Relaxed crystal structures

Ba4Pd3Si20 (Pm-3n), relaxed in r2SCAN:
{"group": "Pm-3n", "cell": {"a": 10.385}, "sites": [["Ba", "2a", 0, 0, 0], ["Ba", "6d", 0.25, 0.5, 0], ["Pd", "6c", 0.25, 0, 0.5], ["Si", "16i", 0.184, 0.184, 0.184], ["Si", "24k", 0, 0.3098, 0.1173]]}

Ba4Pd3Si16As4 (P-43n), relaxed in r2SCAN:
{"group": "P-43n", "cell": {"a": 10.451}, "sites": [["Ba", "2a", 0, 0, 0], ["Ba", "6c", 0.25, 0.5, 0], ["Pd", "6d", 0.25, 0, 0.5], ["Si", "8e", 0.1808, 0.1808, 0.1808], ["As", "8e", 0.8168, 0.8168, 0.8168], ["Si", "24i", 0.0037, 0.3137, 0.1197]]}

NaBa3Pd3Si20 (Pm-3n), relaxed in r2SCAN:
{"group": "Pm-3n", "cell": {"a": 10.328}, "sites": [["Na", "2a", 0, 0, 0], ["Ba", "6d", 0.25, 0.5, 0], ["Pd", "6c", 0.25, 0, 0.5], ["Si", "16i", 0.1832, 0.1832, 0.1832], ["Si", "24k", 0, 0.3079, 0.117]]}

Ba3LaPd3Si20 (Pm-3n), relaxed in r2SCAN:
{"group": "Pm-3n", "cell": {"a": 10.344}, "sites": [["La", "2a", 0, 0, 0], ["Ba", "6d", 0.25, 0.5, 0], ["Pd", "6c", 0.25, 0, 0.5], ["Si", "16i", 0.1831, 0.1831, 0.1831], ["Si", "24k", 0, 0.3077, 0.117]]}

Ba3CaPd3Si20 (Pm-3n), relaxed in r2SCAN:
{"group": "Pm-3n", "cell": {"a": 10.329}, "sites": [["Ca", "2a", 0, 0, 0], ["Ba", "6d", 0.25, 0.5, 0], ["Pd", "6c", 0.25, 0, 0.5], ["Si", "16i", 0.1831, 0.1831, 0.1831], ["Si", "24k", 0, 0.3074, 0.1166]]}

CsBa2Pd2Si15 (F-43m), relaxed in r2SCAN:
{"group": "F-43m", "cell": {"a": 15.073}, "sites": [["Cs", "4b", 0.5, 0.5, 0.5], ["Cs", "4c", 0.25, 0.25, 0.25], ["Ba", "16e", 0.8767, 0.8767, 0.8767], ["Pd", "16e", 0.0928, 0.0928, 0.0928], ["Si", "4a", 0, 0, 0], ["Si", "4d", 0.75, 0.75, 0.75], ["Si", "16e", 0.6559, 0.6559, 0.6559], ["Si", "48h", 0.0566, 0.0566, 0.2462], ["Si", "48h", 0.6904, 0.6904, 0.5016]]}

CsBa2Pd2Si15 (R3), relaxed in r2SCAN:
{"group": "R3", "cell": {"a": 10.624, "c": 26.154}, "sites": [["Cs", "3a", 0, 0, 0.2492], ["Cs", "3a", 0, 0, 0.5024], ["Ba", "3a", 0, 0, 0.8756], ["Ba", "9b", 0.8289, 0.6607, 0.0403], ["Pd", "3a", 0, 0, 0.749], ["Pd", "9b", 0.7215, 0.6655, 0.9177], ["Si", "3a", 0, 0, 0.0005], ["Si", "3a", 0, 0, 0.0929], ["Si", "3a", 0, 0, 0.655], ["Si", "9b", 0.1163, 0.2536, 0.9678], ["Si", "9b", 0.8744, 0.7497, 0.7821], ["Si", "9b", 0.1238, 0.2513, 0.121], ["Si", "9b", 0.8716, 0.7405, 0.6275], ["Si", "9b", 0.2016, 0.4052, 0.0441], ["Si", "9b", 0.7995, 0.5941, 0.708], ["Si", "9b", 0.9581, 0.679, 0.9195], ["Si", "9b", 0.2785, 0.3303, 0.8324], ["Si", "9b", 0.0439, 0.3283, 0.8334]]}

CsBa2Pd2Si15 (Imma), no spin, relaxed in r2SCAN:
{"group": "Imma", "cell": {"a": 10.647, "b": 10.584, "c": 15.184}, "sites": [["Cs", "4e", 0, 0.25, 0.6284], ["Ba", "4a", 0, 0, 0], ["Ba", "4c", 0.25, 0.25, 0.25], ["Pd", "8h", 0, 0.4342, 0.2208], ["Si", "4e", 0, 0.25, 0.1278], ["Si", "8i", 0.1866, 0.25, 0.0305], ["Si", "8h", 0, 0.3637, 0.3764], ["Si", "8i", 0.1195, 0.25, 0.8784], ["Si", "16j", 0.1849, 0.5519, 0.185], ["Si", "16j", 0.3059, 0.4399, 0.0669]]}

CsBa2Pd2Si15 (Imma), relaxed in r2SCAN:
{"group": "Imma", "cell": {"a": 10.647, "b": 10.584, "c": 15.184}, "sites": [["Cs", "4e", 0, 0.25, 0.6284], ["Ba", "4a", 0, 0, 0], ["Ba", "4c", 0.25, 0.25, 0.25], ["Pd", "8h", 0, 0.4342, 0.2208], ["Si", "4e", 0, 0.25, 0.1278], ["Si", "8i", 0.1866, 0.25, 0.0305], ["Si", "8h", 0, 0.3637, 0.3764], ["Si", "8i", 0.1195, 0.25, 0.8784], ["Si", "16j", 0.1849, 0.5519, 0.185], ["Si", "16j", 0.3059, 0.4399, 0.0669]]}

CsBa2Pd2Si15 (F-43m), relaxed in r2SCANh:
{"group": "F-43m", "cell": {"a": 15.063}, "sites": [["Cs", "4b", 0.5, 0.5, 0.5], ["Cs", "4c", 0.25, 0.25, 0.25], ["Ba", "16e", 0.876, 0.876, 0.876], ["Pd", "16e", 0.091, 0.091, 0.091], ["Si", "4a", 0, 0, 0], ["Si", "4d", 0.75, 0.75, 0.75], ["Si", "16e", 0.6554, 0.6554, 0.6554], ["Si", "48h", 0.0565, 0.0565, 0.2446], ["Si", "48h", 0.69, 0.69, 0.5011]]}

CsBa2Pd2Si15 (I41md), no spin, relaxed in r2SCAN:
{"group": "I4_1md", "cell": {"a": 10.696, "c": 14.999}, "sites": [["Cs", "4a", 0, 0, 0.5084], ["Ba", "8b", 0, 0.2635, 0.1183], ["Pd", "8b", 0, 0.1375, 0.7484], ["Si", "4a", 0, 0, 0.0036], ["Si", "8b", 0, 0.1845, 0.9017], ["Si", "8b", 0.186, 0, 0.0959], ["Si", "8b", 0.1151, 0, 0.2498], ["Si", "16c", 0.1875, 0.301, 0.9419], ["Si", "16c", 0.3005, 0.1879, 0.0581]]}

CsBa2Pd2Si15 (I-4), relaxed in r2SCAN:
{"group": "I-4", "cell": {"a": 10.52, "c": 15.403}, "sites": [["Cs", "2b", 0, 0, 0.5], ["Cs", "2c", 0, 0.5, 0.25], ["Ba", "8g", 0.001, 0.7498, 0.8786], ["Pd", "8g", 0.192, 0.3095, 0.0595], ["Si", "2a", 0, 0, 0], ["Si", "2d", 0, 0.5, 0.75], ["Si", "8g", 0.0042, 0.1953, 0.0942], ["Si", "8g", -0.003, 0.116, 0.243], ["Si", "8g", 0.8071, 0.3034, 0.0538], ["Si", "8g", 0.0029, 0.309, 0.66], ["Si", "8g", -0.0035, 0.3824, 0.5084], ["Si", "8g", 0.8092, 0.1923, 0.6902], ["Si", "8g", 0.1953, 0.1955, 0.6948]]}

CsBa2Pd2Si15 (I-4m2), relaxed in r2SCAN:
{"group": "I-4m2", "cell": {"a": 10.723, "c": 14.924}, "sites": [["Cs", "2b", 0, 0, 0.5], ["Cs", "2c", 0, 0.5, 0.25], ["Ba", "8i", 0.2386, 0, 0.1318], ["Pd", "8i", 0.135, 0, 0.7485], ["Si", "2a", 0, 0, 0], ["Si", "2d", 0, 0.5, 0.75], ["Si", "8i", 0.1871, 0, 0.902], ["Si", "16j", 0.1886, 0.3003, 0.0593], ["Si", "8i", 0.3167, 0, 0.3466], ["Si", "8i", 0.3846, 0, 0.5004], ["Si", "16j", 0.1852, 0.1989, 0.6929]]}
